Relaxed structures: Pm-3n Nb3Pt(110) on R-3m RbYS2(10-14)

3 cells of Nb3Pt(110) on 3 of RbYS2(10-14), with [1-11] along [20-2-1]; the film is strained by +0.0% and −3.9% in the plane and +2.2% along its normal. The learned potential PET-MAD placed the film on the substrate, for up to three pairs of terminations. DFT then relaxed up to 6 Å on each side of the interface, with the rest of the substrate held and the rest of the film rigid, and the same atoms of each slab alone.

The interface (72 Nb, 24 Pt, 21 Rb, 42 S and 21 Y atoms), relaxed in r2SCAN+rVV10:
180
Lattice="0 8.9362 0 -12.1425 0 0 0 0 48" pbc="T T F"
S -10.117 0.532 7.002
S -6.069 0.532 7.002
S -2.022 0.532 7.002
Rb -12.137 6.787 6.961
Rb -8.089 6.787 6.961
Rb -4.042 6.787 6.961
Y -8.095 2.256 7.437
Y -4.048 2.256 7.437
Y 0 2.256 7.437
S -10.117 4.167 7.426
S -6.07 4.167 7.426
S -2.022 4.167 7.426
S -8.094 2.355 10.076
S -4.047 2.355 10.076
S 0 2.355 10.076
Y -10.12 4.265 10.185
Y -6.072 4.265 10.185
Y -2.024 4.265 10.185
Rb -10.117 8.656 10.177
Rb -6.069 8.656 10.177
Rb -2.022 8.656 10.177
S -8.095 6.103 10.398
S -4.048 6.103 10.398
S 0 6.103 10.398
S -10.119 4.202 12.965
S -6.071 4.202 12.965
S -2.024 4.202 12.965
Rb -8.095 1.603 13.189
Rb -4.047 1.603 13.189
Rb 0 1.603 13.189
Y -8.095 6.071 13.189
Y -4.047 6.071 13.189
Y 0 6.071 13.189
S -10.119 7.941 13.413
S -6.071 7.941 13.413
S -2.024 7.941 13.413
S -8.095 6.035 15.953
S -4.047 6.035 15.953
S 0 6.035 15.953
Rb -10.119 3.437 16.177
Rb -6.071 3.437 16.177
Rb -2.024 3.437 16.177
Y -10.119 7.905 16.177
Y -6.071 7.905 16.177
Y -2.024 7.905 16.177
S -8.095 0.838 16.401
S -4.047 0.838 16.401
S 0 0.838 16.401
S -10.119 7.868 18.941
S -6.071 7.868 18.941
S -2.024 7.868 18.941
Y -8.095 0.802 19.165
Y -4.047 0.802 19.165
Y 0 0.802 19.165
Rb -8.095 5.27 19.165
Rb -4.047 5.27 19.165
Rb 0 5.27 19.165
S -10.119 2.671 19.388
S -6.071 2.671 19.388
S -2.024 2.671 19.388
S -4.012 0.749 21.887
S -0.008 0.791 21.897
S -8.119 0.77 21.983
Y -6.009 2.573 22.118
S -8.07 4.469 22.129
Rb -2.003 7.067 22.116
Y -10.171 2.66 22.153
Y -2.024 2.679 22.179
Rb -10.149 7.099 22.186
Rb -6.073 7.096 22.172
S -4.052 4.471 22.498
S -0.029 4.49 22.497
Y -8.003 4.387 24.723
Rb -11.94 0.216 24.941
S -5.994 2.464 24.94
Rb -4.254 8.687 24.899
S -2.035 2.518 25.044
S -10.101 2.824 25.087
S -2.043 6.446 25.255
Y -3.976 4.443 25.408
S -6.123 6.123 25.405
S -10.067 6.276 25.406
Rb -8.136 0.072 25.487
Y -0.105 4.525 25.533
Nb -2.464 1.59 27.385
Nb -9.472 4.514 27.379
Nb -1.683 7.634 27.428
Nb -5.605 1.952 27.477
Nb -6.793 4.897 27.523
Nb -10.746 7.365 27.601
Pt -4.139 3.94 28.387
Pt -0.111 0.787 28.452
Pt -8.081 2.469 28.51
Pt -0.087 5.324 28.453
Pt -4.054 8.535 28.469
Pt -8.209 6.894 28.576
Nb -9.67 0.237 29.22
Nb -6.635 0.181 29.206
Nb -10.726 3.122 29.168
Nb -1.611 3.166 29.212
Nb -2.596 6.134 29.237
Nb -5.57 6.206 29.28
Nb -4.091 1.716 30.214
Nb -6.115 3.197 30.25
Nb -10.209 6.115 30.236
Nb -0.086 7.597 30.237
Nb -2.083 0.197 30.279
Nb -8.167 4.648 30.293
Nb -11.695 1.697 31.106
Nb -8.682 1.659 31.123
Nb -3.581 4.676 31.134
Nb -7.625 7.69 31.144
Nb -0.602 4.615 31.156
Nb -4.605 7.639 31.152
Pt -6.121 0.943 32.039
Pt -10.2 3.886 32.046
Pt -10.182 8.386 32.034
Pt -2.089 2.424 32.063
Pt -6.121 5.434 32.054
Pt -2.086 6.881 32.066
Nb -3.603 0.193 33.003
Nb -0.57 0.198 33.002
Nb -7.651 3.172 33.003
Nb -4.617 3.177 33.002
Nb -11.698 6.15 33.003
Nb -8.665 6.156 33.002
Nb -8.157 0.196 33.93
Nb -10.184 1.681 33.926
Nb -0.062 3.175 33.93
Nb -2.089 4.66 33.926
Nb -4.11 6.154 33.93
Nb -6.136 7.639 33.926
Nb -5.628 1.681 34.853
Nb -2.59 1.687 34.854
Nb -9.675 4.66 34.853
Nb -6.638 4.665 34.854
Nb -10.685 7.644 34.854
Nb -1.581 7.639 34.853
Pt -0.063 0.939 35.792
Pt -8.158 2.428 35.79
Pt -4.11 3.918 35.792
Pt -0.063 5.407 35.79
Pt -8.158 6.897 35.792
Pt -4.11 8.386 35.79
Nb -9.679 0.194 36.742
Nb -6.643 0.2 36.737
Nb -10.691 3.179 36.737
Nb -1.584 3.173 36.742
Nb -5.631 6.152 36.742
Nb -2.595 6.157 36.737
Nb -2.082 0.193 37.636
Nb -4.111 1.674 37.626
Nb -6.129 3.172 37.636
Nb -8.158 4.653 37.626
Nb -10.177 6.151 37.636
Nb -0.064 7.632 37.626
Nb -11.717 1.653 38.569
Nb -8.643 1.714 38.57
Nb -3.622 4.632 38.569
Nb -0.548 4.692 38.57
Nb -7.669 7.611 38.569
Nb -4.595 7.671 38.57
Pt -6.085 1.004 39.539
Pt -2.139 2.36 39.537
Pt -10.132 3.983 39.539
Pt -6.187 5.338 39.537
Pt -2.037 6.962 39.539
Pt -10.234 8.317 39.537
Nb -3.582 0.209 40.411
Nb -0.593 0.172 40.4
Nb -7.63 3.188 40.411
Nb -4.641 3.151 40.4
Nb -8.688 6.129 40.4
Nb -11.677 6.167 40.411
Nb -8.167 0.189 41.12
Nb -10.182 1.683 41.111
Nb -0.072 3.168 41.12
Nb -2.087 4.661 41.111
Nb -4.12 6.147 41.12
Nb -6.134 7.64 41.111

The strained slab of Pm-3n Nb3Pt(110) alone (72 Nb and 24 Pt atoms), relaxed in r2SCAN+rVV10:
96
Lattice="0 8.9362 0 -12.1425 0 0 0 0 26.88" pbc="T T F"
Nb -5.583 1.384 6.688
Nb -2.56 1.35 6.697
Nb -6.567 4.332 6.683
Nb -9.674 4.389 6.691
Nb -1.486 7.308 6.691
Nb -10.715 7.358 6.693
Pt -0.082 0.597 7.58
Pt -8.052 2.223 7.572
Pt -4.132 3.533 7.576
Pt -12.119 5.138 7.583
Pt -8.184 6.495 7.572
Pt -4.021 8.135 7.572
Nb -10.667 2.816 8.357
Nb -1.52 2.918 8.359
Nb -2.588 5.797 8.357
Nb -5.575 5.887 8.356
Nb -6.628 8.79 8.353
Nb -9.613 8.857 8.353
Nb -4.073 1.37 9.349
Nb -0.027 7.334 9.345
Nb -6.095 2.867 9.389
Nb -8.122 4.356 9.359
Nb -10.149 5.841 9.377
Nb -2.05 8.82 9.362
Nb -11.648 1.387 10.261
Nb -8.636 1.355 10.254
Nb -0.546 4.34 10.262
Nb -3.56 4.371 10.258
Nb -4.594 7.318 10.261
Nb -7.605 7.356 10.253
Pt -6.095 0.624 11.169
Pt -2.047 2.122 11.158
Pt -10.145 3.603 11.161
Pt -6.1 5.107 11.167
Pt -2.054 6.584 11.163
Pt -10.147 8.084 11.166
Nb -7.615 2.863 12.12
Nb -4.582 2.868 12.118
Nb -11.663 5.842 12.12
Nb -8.63 5.847 12.118
Nb -3.568 8.82 12.12
Nb -0.534 8.826 12.118
Nb -10.149 1.373 13.042
Nb -0.027 2.866 13.046
Nb -2.054 4.351 13.042
Nb -4.074 5.845 13.046
Nb -6.101 7.33 13.042
Nb -8.122 8.824 13.046
Nb -5.593 1.373 13.969
Nb -2.555 1.378 13.97
Nb -9.64 4.351 13.969
Nb -6.602 4.357 13.97
Nb -10.65 7.335 13.97
Nb -1.545 7.33 13.969
Pt -0.027 0.63 14.908
Pt -8.122 2.119 14.906
Pt -4.075 3.609 14.908
Pt -0.027 5.098 14.906
Pt -8.122 6.588 14.908
Pt -4.075 8.077 14.906
Nb -10.655 2.87 15.854
Nb -1.549 2.864 15.858
Nb -5.596 5.843 15.858
Nb -2.56 5.848 15.854
Nb -9.644 8.822 15.858
Nb -6.608 8.827 15.854
Nb -4.076 1.366 16.742
Nb -8.123 4.345 16.742
Nb -0.028 7.323 16.742
Nb -6.094 2.863 16.752
Nb -10.141 5.842 16.752
Nb -2.046 8.821 16.752
Nb -11.681 1.344 17.685
Nb -8.608 1.405 17.686
Nb -3.586 4.323 17.685
Nb -0.513 4.384 17.686
Nb -7.634 7.302 17.685
Nb -4.56 7.362 17.686
Pt -6.05 0.696 18.655
Pt -2.104 2.051 18.653
Pt -10.097 3.675 18.655
Pt -6.151 5.03 18.653
Pt -2.002 6.653 18.655
Pt -10.199 8.008 18.653
Nb -4.606 2.842 19.516
Nb -7.594 2.879 19.527
Nb -8.653 5.821 19.516
Nb -11.642 5.858 19.527
Nb -3.547 8.837 19.527
Nb -0.558 8.8 19.516
Nb -10.146 1.374 20.227
Nb -0.037 2.86 20.236
Nb -2.051 4.353 20.227
Nb -4.084 5.838 20.236
Nb -6.099 7.331 20.227
Nb -8.132 8.817 20.236

The interface (72 Nb, 24 Pt, 21 Rb, 42 S and 21 Y atoms), relaxed in r2SCAN+rVV10:
180
Lattice="0 8.9362 0 -12.1425 0 0 0 0 48" pbc="T T F"
S -10.117 0.532 7.007
S -6.069 0.532 7.007
S -2.022 0.532 7.007
Rb -12.137 6.787 6.966
Rb -8.089 6.787 6.966
Rb -4.042 6.787 6.966
Y -8.095 2.256 7.442
Y -4.048 2.256 7.442
Y 0 2.256 7.442
S -10.117 4.167 7.431
S -6.07 4.167 7.431
S -2.022 4.167 7.431
S -8.094 2.355 10.081
S -4.047 2.355 10.081
S 0 2.355 10.081
Y -10.12 4.265 10.19
Y -6.072 4.265 10.19
Y -2.024 4.265 10.19
Rb -10.117 8.656 10.182
Rb -6.069 8.656 10.182
Rb -2.022 8.656 10.182
S -8.095 6.103 10.403
S -4.048 6.103 10.403
S 0 6.103 10.403
S -10.119 4.202 12.97
S -6.071 4.202 12.97
S -2.024 4.202 12.97
Rb -8.095 1.603 13.194
Rb -4.047 1.603 13.194
Rb 0 1.603 13.194
Y -8.095 6.071 13.194
Y -4.047 6.071 13.194
Y 0 6.071 13.194
S -10.119 7.941 13.418
S -6.071 7.941 13.418
S -2.024 7.941 13.418
S -8.095 6.035 15.958
S -4.047 6.035 15.958
S 0 6.035 15.958
Rb -10.119 3.437 16.182
Rb -6.071 3.437 16.182
Rb -2.024 3.437 16.182
Y -10.119 7.905 16.182
Y -6.071 7.905 16.182
Y -2.024 7.905 16.182
S -8.095 0.838 16.405
S -4.047 0.838 16.405
S 0 0.838 16.405
S -10.119 7.868 18.946
S -6.071 7.868 18.946
S -2.024 7.868 18.946
Y -8.095 0.802 19.169
Y -4.047 0.802 19.169
Y 0 0.802 19.169
Rb -8.095 5.27 19.169
Rb -4.047 5.27 19.169
Rb 0 5.27 19.169
S -10.119 2.671 19.393
S -6.071 2.671 19.393
S -2.024 2.671 19.393
S -12.112 0.744 21.906
S -4.058 0.747 21.941
S -8.122 0.779 21.868
Y -10.136 2.641 22.096
Rb -6.12 7.047 22.061
Y -6.094 2.647 22.181
Y -1.992 2.636 22.151
S -4.049 4.491 22.217
Rb -2.035 7.05 22.165
Rb -10.061 7.07 22.284
S -8.168 4.419 22.565
S -12.059 4.488 22.607
Rb -7.785 0.147 24.794
S -1.995 2.5 24.805
Y -4.12 4.372 24.9
Rb -0.28 8.55 24.873
S -6.059 2.58 25.037
Rb -4.042 8.881 25.127
S -6.123 6.367 25.163
Y -8.056 4.418 25.502
Y -11.979 4.333 25.568
S -10.128 2.167 25.657
S -9.795 6.704 25.735
S -2.082 6.027 25.801
Nb -1.955 2.55 27.259
Nb -7.729 7.297 27.417
Nb -9.84 8.818 27.404
Nb -11.835 1.515 27.533
Nb -5.644 5.816 27.529
Nb -6.016 2.908 27.668
Nb -3.395 4.604 27.685
Nb -9.227 2.918 28.019
Nb -10.338 5.852 28.048
Nb -1.051 5.955 28.162
Nb -2.23 8.827 28.349
Nb -5.315 0.083 28.378
Pt -7.774 0.76 28.931
Pt -11.855 3.719 28.966
Pt -7.823 5.009 28.969
Pt -11.839 8.11 29.019
Pt -3.76 2.171 29.247
Pt -3.757 6.773 29.234
Nb -10.279 1.485 30.028
Nb -9.296 7.338 30.017
Nb -6.346 7.386 30.041
Nb -1.214 1.403 30.118
Nb -5.305 4.317 30.069
Nb -2.188 4.412 30.101
Nb -7.784 2.918 30.894
Nb -9.81 4.375 30.942
Nb -5.803 1.395 30.981
Nb -11.803 5.905 30.957
Nb -1.692 7.387 31.004
Nb -3.736 8.893 31.071
Nb -0.156 2.941 31.849
Nb -8.282 8.889 31.846
Nb -3.209 2.933 31.931
Nb -7.293 5.858 31.866
Nb -4.245 5.889 31.902
Nb -11.319 8.857 31.859
Pt -1.7 0.676 32.83
Pt -9.796 2.166 32.831
Pt -5.748 3.655 32.83
Pt -1.7 5.145 32.831
Pt -9.795 6.633 32.83
Pt -5.748 8.123 32.831
Nb -7.265 1.419 33.772
Nb -4.231 1.425 33.77
Nb -11.312 4.398 33.772
Nb -8.279 4.404 33.77
Nb -3.217 7.377 33.772
Nb -0.184 7.382 33.77
Nb -11.819 1.423 34.698
Nb -1.703 2.908 34.694
Nb -3.724 4.402 34.698
Nb -5.75 5.887 34.694
Nb -7.771 7.38 34.698
Nb -9.798 8.866 34.694
Nb -9.29 2.908 35.621
Nb -6.252 2.913 35.622
Nb -10.299 5.892 35.622
Nb -1.195 5.887 35.621
Nb -5.242 8.866 35.621
Nb -2.204 8.871 35.622
Pt -7.766 0.671 36.539
Pt -3.729 2.172 36.538
Pt -11.814 3.65 36.539
Pt -7.777 5.151 36.538
Pt -3.719 6.629 36.539
Pt -11.824 8.129 36.538
Nb -10.328 1.375 37.489
Nb -1.172 1.468 37.499
Nb -5.219 4.447 37.499
Nb -2.233 4.353 37.489
Nb -6.281 7.332 37.489
Nb -9.267 7.425 37.499
Nb -5.746 1.418 38.393
Nb -7.769 2.909 38.351
Nb -9.793 4.397 38.393
Nb -11.817 5.888 38.351
Nb -1.698 7.375 38.393
Nb -3.722 8.866 38.351
Nb -3.258 2.916 39.354
Nb -0.136 2.904 39.361
Nb -7.306 5.894 39.354
Nb -4.183 5.883 39.361
Nb -11.353 8.873 39.354
Nb -8.231 8.861 39.361
Pt -1.764 0.685 40.158
Pt -9.715 2.137 40.153
Pt -5.811 3.664 40.158
Pt -1.62 5.116 40.153
Pt -9.859 6.643 40.158
Pt -5.667 8.095 40.153
Nb -4.313 1.391 41.04
Nb -8.361 4.37 41.04
Nb -0.266 7.348 41.04
Nb -7.15 1.422 41.051
Nb -11.198 4.401 41.051
Nb -3.103 7.379 41.051

The strained slab of Pm-3n Nb3Pt(110) alone (72 Nb and 24 Pt atoms), relaxed in r2SCAN+rVV10:
96
Lattice="0 8.9362 0 -12.1425 0 0 0 0 26.88" pbc="T T F"
Nb -1.704 2.909 6.57
Nb -5.751 5.888 6.57
Nb -9.799 8.867 6.57
Nb -11.824 1.42 6.745
Nb -3.729 4.398 6.746
Nb -7.776 7.377 6.744
Nb -9.328 2.94 7.392
Nb -6.225 2.879 7.392
Nb -10.272 5.859 7.391
Nb -1.232 5.918 7.392
Nb -2.178 8.838 7.392
Nb -5.281 8.896 7.391
Pt -7.793 0.759 8.147
Pt -3.713 2.081 8.147
Pt -11.84 3.738 8.147
Pt -7.76 5.06 8.146
Pt -3.745 6.716 8.148
Pt -11.808 8.039 8.146
Nb -1.196 1.389 9.244
Nb -10.309 1.452 9.244
Nb -5.244 4.368 9.244
Nb -2.213 4.43 9.245
Nb -9.292 7.347 9.244
Nb -6.261 7.41 9.245
Nb -5.752 1.421 10.137
Nb -7.777 2.909 10.126
Nb -9.799 4.4 10.137
Nb -11.824 5.888 10.126
Nb -1.704 7.379 10.138
Nb -3.729 8.866 10.126
Nb -3.239 2.889 11.019
Nb -0.169 2.93 11.02
Nb -7.286 5.868 11.019
Nb -4.217 5.909 11.02
Nb -11.334 8.847 11.019
Nb -8.264 8.888 11.02
Pt -1.704 0.675 11.993
Pt -9.799 2.165 11.994
Pt -5.752 3.654 11.993
Pt -1.704 5.144 11.994
Pt -9.799 6.632 11.993
Pt -5.752 8.122 11.994
Nb -7.269 1.419 12.935
Nb -4.235 1.424 12.933
Nb -11.316 4.397 12.935
Nb -8.283 4.403 12.933
Nb -3.221 7.376 12.935
Nb -0.188 7.381 12.933
Nb -11.823 1.422 13.861
Nb -1.707 2.907 13.858
Nb -3.728 4.401 13.861
Nb -5.754 5.886 13.858
Nb -7.775 7.379 13.861
Nb -9.802 8.865 13.858
Nb -9.293 2.907 14.784
Nb -6.256 2.912 14.786
Nb -10.303 5.891 14.786
Nb -1.198 5.886 14.784
Nb -5.246 8.864 14.784
Nb -2.208 8.87 14.786
Pt -7.77 0.67 15.703
Pt -3.733 2.171 15.701
Pt -11.818 3.649 15.703
Pt -7.781 5.15 15.701
Pt -3.723 6.628 15.703
Pt -11.828 8.128 15.701
Nb -10.332 1.374 16.652
Nb -1.176 1.467 16.662
Nb -5.223 4.446 16.662
Nb -2.237 4.352 16.652
Nb -6.285 7.331 16.652
Nb -9.27 7.424 16.662
Nb -7.773 2.908 17.515
Nb -11.821 5.886 17.515
Nb -3.726 8.865 17.515
Nb -5.749 1.417 17.556
Nb -9.797 4.396 17.556
Nb -1.702 7.374 17.556
Nb -3.262 2.915 18.517
Nb -0.14 2.903 18.524
Nb -7.31 5.893 18.517
Nb -4.187 5.881 18.524
Nb -11.357 8.872 18.517
Nb -8.235 8.86 18.524
Pt -1.767 0.684 19.322
Pt -9.718 2.136 19.316
Pt -5.815 3.663 19.322
Pt -1.623 5.115 19.316
Pt -9.863 6.641 19.322
Pt -5.671 8.094 19.316
Nb -7.154 1.421 20.214
Nb -4.317 1.39 20.203
Nb -11.201 4.4 20.214
Nb -8.365 4.369 20.203
Nb -0.27 7.347 20.203
Nb -3.106 7.378 20.214

The interface (72 Nb, 24 Pt, 21 Rb, 42 S and 21 Y atoms), relaxed in r2SCAN+rVV10:
180
Lattice="0 8.9362 0 -12.1425 0 0 0 0 48" pbc="T T F"
S -10.117 0.532 7.021
S -6.069 0.532 7.021
S -2.022 0.532 7.021
Rb -12.137 6.787 6.979
Rb -8.089 6.787 6.979
Rb -4.042 6.787 6.979
S -10.117 4.167 7.445
S -6.07 4.167 7.445
S -2.022 4.167 7.445
Y -8.095 2.256 7.455
Y -4.048 2.256 7.455
Y 0 2.256 7.455
S -8.094 2.355 10.094
S -4.047 2.355 10.094
S 0 2.355 10.094
Y -10.12 4.265 10.203
Y -6.072 4.265 10.203
Y -2.024 4.265 10.203
Rb -10.117 8.656 10.196
Rb -6.069 8.656 10.196
Rb -2.022 8.656 10.196
S -8.095 6.103 10.417
S -4.048 6.103 10.417
S 0 6.103 10.417
S -10.119 4.202 12.984
S -6.071 4.202 12.984
S -2.024 4.202 12.984
Rb -8.095 1.603 13.208
Rb -4.047 1.603 13.208
Rb 0 1.603 13.208
Y -8.095 6.071 13.208
Y -4.047 6.071 13.208
Y 0 6.071 13.208
S -10.119 7.941 13.432
S -6.071 7.941 13.432
S -2.024 7.941 13.432
S -8.095 6.035 15.972
S -4.047 6.035 15.972
S 0 6.035 15.972
Rb -10.119 3.437 16.196
Rb -6.071 3.437 16.196
Rb -2.024 3.437 16.196
Y -10.119 7.905 16.196
Y -6.071 7.905 16.196
Y -2.024 7.905 16.196
S -8.095 0.838 16.419
S -4.047 0.838 16.419
S 0 0.838 16.419
S -10.119 7.868 18.959
S -6.071 7.868 18.959
S -2.024 7.868 18.959
Y -8.095 0.802 19.183
Y -4.047 0.802 19.183
Y 0 0.802 19.183
Rb -8.095 5.27 19.183
Rb -4.047 5.27 19.183
Rb 0 5.27 19.183
S -10.119 2.671 19.407
S -6.071 2.671 19.407
S -2.024 2.671 19.407
S -8.088 0.745 21.906
S -4.051 0.75 21.912
S -0.012 0.745 21.951
Rb -6.073 7.051 22.038
Y -6.073 2.638 22.144
Y -10.101 2.596 22.175
Y -2.042 2.634 22.17
Rb -10.117 7.08 22.19
Rb -2.041 7.09 22.276
S -8.103 4.468 22.422
S -0.004 4.489 22.358
S -4.049 4.467 22.485
S -6.146 2.44 24.883
S -2.029 2.583 24.933
S -10.091 2.487 24.975
Rb -8.09 8.796 24.965
Rb -4.044 8.909 24.985
Y -12.058 4.33 25.056
S -5.984 6.275 25.055
Y -8.042 4.473 25.232
Rb 0.001 8.935 25.228
Y -4.191 4.246 25.348
S -10.169 6.208 25.346
S -2.001 6.188 25.967
Pt -6.02 2.17 27.242
Pt -1.896 3.353 27.273
Pt -5.93 6.534 27.385
Pt -10.001 4.974 27.459
Pt -9.888 0.697 27.689
Pt -2.15 8.07 27.663
Nb -0.407 5.888 28.078
Nb -11.578 2.759 28.191
Nb -8.368 2.886 28.235
Nb -3.414 5.686 28.201
Nb -4.555 0.167 28.309
Nb -7.472 8.538 28.297
Nb -1.924 1.36 29.132
Nb -3.955 2.892 29.081
Nb -5.984 4.336 29.11
Nb -8 5.795 29.145
Nb -10.054 7.273 29.117
Nb -12.073 8.764 29.189
Nb -1.41 4.352 29.947
Nb -6.514 1.331 30.016
Nb -9.476 1.424 30.148
Nb -10.558 4.268 30.06
Nb -2.515 7.235 30.116
Nb -5.437 7.343 30.076
Pt -12.076 6.516 30.938
Pt -3.94 0.618 31.011
Pt -12.063 2.093 30.981
Pt -7.991 3.62 31.014
Pt -3.988 5.035 31.009
Pt -8.025 8.056 30.994
Nb -5.473 2.824 31.894
Nb -2.428 2.853 31.875
Nb -9.548 5.809 31.885
Nb -6.498 5.837 31.908
Nb -10.548 8.776 31.886
Nb -1.427 8.78 31.917
Nb -8.011 1.346 32.836
Nb -10.031 2.839 32.84
Nb -12.058 4.324 32.836
Nb -1.936 5.818 32.84
Nb -3.963 7.303 32.836
Nb -5.984 8.796 32.84
Nb -3.455 1.346 33.763
Nb -0.417 1.351 33.764
Nb -7.502 4.324 33.763
Nb -4.465 4.33 33.764
Nb -11.55 7.303 33.763
Nb -8.512 7.308 33.764
Pt -10.032 0.603 34.702
Pt -5.984 2.092 34.7
Pt -1.937 3.582 34.702
Pt -10.032 5.071 34.7
Pt -5.984 6.561 34.702
Pt -1.937 8.05 34.7
Nb -11.549 2.836 35.642
Nb -8.515 2.841 35.64
Nb -3.454 5.814 35.642
Nb -0.42 5.82 35.64
Nb -7.501 8.793 35.642
Nb -4.468 8.799 35.64
Nb -1.935 1.344 36.554
Nb -3.959 2.834 36.55
Nb -5.982 4.323 36.554
Nb -8.007 5.812 36.55
Nb -10.03 7.302 36.554
Nb -12.054 8.791 36.55
Nb -9.521 1.334 37.519
Nb -6.498 1.364 37.521
Nb -10.545 4.343 37.521
Nb -1.426 4.312 37.519
Nb -5.473 7.291 37.519
Nb -2.45 7.322 37.521
Pt -3.939 0.649 38.328
Pt -12.078 2.046 38.327
Pt -7.986 3.628 38.328
Pt -3.983 5.025 38.327
Pt -12.034 6.606 38.328
Pt -8.03 8.004 38.327
Nb -5.483 2.842 39.459
Nb -2.443 2.834 39.456
Nb -9.53 5.821 39.459
Nb -6.491 5.812 39.456
Nb -10.538 8.791 39.456
Nb -1.435 8.8 39.459
Nb -8.008 1.348 40.163
Nb -10.031 2.836 40.153
Nb -12.055 4.327 40.163
Nb -1.936 5.815 40.153
Nb -3.961 7.306 40.163
Nb -5.984 8.793 40.153
Nb -3.517 1.257 41.063
Nb -0.37 1.45 41.064
Nb -7.565 4.236 41.063
Nb -4.417 4.428 41.064
Nb -11.613 7.215 41.063
Nb -8.465 7.407 41.064

The strained slab of Pm-3n Nb3Pt(110) alone (72 Nb and 24 Pt atoms), relaxed in r2SCAN+rVV10:
96
Lattice="0 8.9362 0 -12.1425 0 0 0 0 26.88" pbc="T T F"
Pt -9.977 0.693 6.691
Pt -6.059 1.929 6.691
Pt -1.882 3.672 6.691
Pt -10.107 4.909 6.691
Pt -5.93 6.651 6.691
Pt -2.011 7.887 6.691
Nb -11.642 2.679 7.262
Nb -8.442 2.922 7.262
Nb -3.547 5.657 7.262
Nb -0.347 5.901 7.262
Nb -7.595 8.636 7.262
Nb -4.394 8.879 7.262
Nb -1.945 1.309 8.323
Nb -3.969 2.799 8.32
Nb -5.993 4.288 8.323
Nb -8.016 5.777 8.32
Nb -10.04 7.267 8.323
Nb -12.064 8.756 8.32
Nb -6.558 1.228 9.194
Nb -9.474 1.392 9.194
Nb -10.606 4.207 9.194
Nb -1.379 4.371 9.194
Nb -2.511 7.185 9.194
Nb -5.427 7.35 9.194
Pt -3.956 0.581 10.124
Pt -12.076 2.038 10.123
Pt -8.004 3.559 10.124
Pt -3.981 5.017 10.123
Pt -12.051 6.538 10.124
Pt -8.029 7.996 10.123
Nb -5.499 2.772 11.038
Nb -2.44 2.826 11.037
Nb -9.546 5.751 11.038
Nb -6.488 5.805 11.037
Nb -1.451 8.73 11.038
Nb -10.535 8.784 11.037
Nb -8.019 1.308 11.969
Nb -10.04 2.801 11.973
Nb -12.066 4.286 11.969
Nb -1.945 5.78 11.973
Nb -3.971 7.265 11.969
Nb -5.992 8.758 11.973
Nb -3.463 1.307 12.896
Nb -0.425 1.313 12.897
Nb -7.51 4.286 12.896
Nb -4.473 4.291 12.897
Nb -11.558 7.265 12.896
Nb -8.52 7.27 12.897
Pt -10.04 0.565 13.835
Pt -5.993 2.054 13.834
Pt -1.945 3.544 13.835
Pt -10.04 5.033 13.834
Pt -5.993 6.523 13.835
Pt -1.945 8.012 13.834
Nb -11.557 2.798 14.775
Nb -8.524 2.803 14.773
Nb -3.462 5.776 14.775
Nb -0.429 5.782 14.773
Nb -7.509 8.755 14.775
Nb -4.476 8.761 14.773
Nb -1.943 1.306 15.688
Nb -3.967 2.795 15.684
Nb -5.991 4.285 15.688
Nb -8.015 5.774 15.684
Nb -10.038 7.264 15.688
Nb -12.062 8.753 15.684
Nb -9.529 1.296 16.652
Nb -6.506 1.326 16.654
Nb -10.554 4.305 16.654
Nb -1.434 4.274 16.652
Nb -5.482 7.253 16.652
Nb -2.459 7.283 16.654
Pt -3.947 0.611 17.461
Pt -12.086 2.008 17.46
Pt -7.994 3.59 17.461
Pt -3.991 4.987 17.46
Pt -12.042 6.568 17.461
Pt -8.039 7.966 17.46
Nb -5.491 2.804 18.592
Nb -2.451 2.796 18.589
Nb -9.538 5.783 18.592
Nb -6.499 5.774 18.589
Nb -10.546 8.753 18.589
Nb -1.444 8.762 18.592
Nb -8.016 1.31 19.296
Nb -10.04 2.798 19.286
Nb -12.064 4.289 19.296
Nb -1.945 5.777 19.286
Nb -3.969 7.267 19.296
Nb -5.992 8.755 19.286
Nb -3.526 1.219 20.197
Nb -0.378 1.412 20.197
Nb -7.573 4.198 20.197
Nb -4.425 4.39 20.197
Nb -11.621 7.177 20.197
Nb -8.473 7.369 20.197
